Relaxed structures: AuSn4 with Pb on 3 of 16 Sn sites

The cell and atoms relaxed within their starting symmetry. The learned potential PET-MAD chose the sites of any additives.

The crystal (Au4Pb3Sn13), relaxed in r2SCAN:
20
Lattice="6.9092 0.0415 0.0164 3.3206 8.777 -0.0099 3.2811 -1.1673 8.6927" pbc="T T T"
Au 6.779 0.099 0.129
Sn 2.28 1.645 0.088
Au 8.432 4.461 0.156
Sn 8.215 7.062 1.34
Sn 3.982 4.389 1.638
Sn 5.128 7.265 1.646
Sn 6.669 1.042 2.823
Sn 7.642 3.912 2.837
Pb 3.506 1.225 2.983
Sn 9.222 6.73 4.194
Au 10.052 3.997 4.369
Au 11.676 8.219 4.424
Sn 5.596 5.446 4.484
Sn 8.43 2.053 5.692
Pb 5.217 2.249 5.926
Sn 3.881 -0.676 6.023
Sn 10.064 4.821 7.113
Sn 10.978 7.706 7.182
Pb 6.916 4.982 7.381
Sn 9.291 1.733 8.596
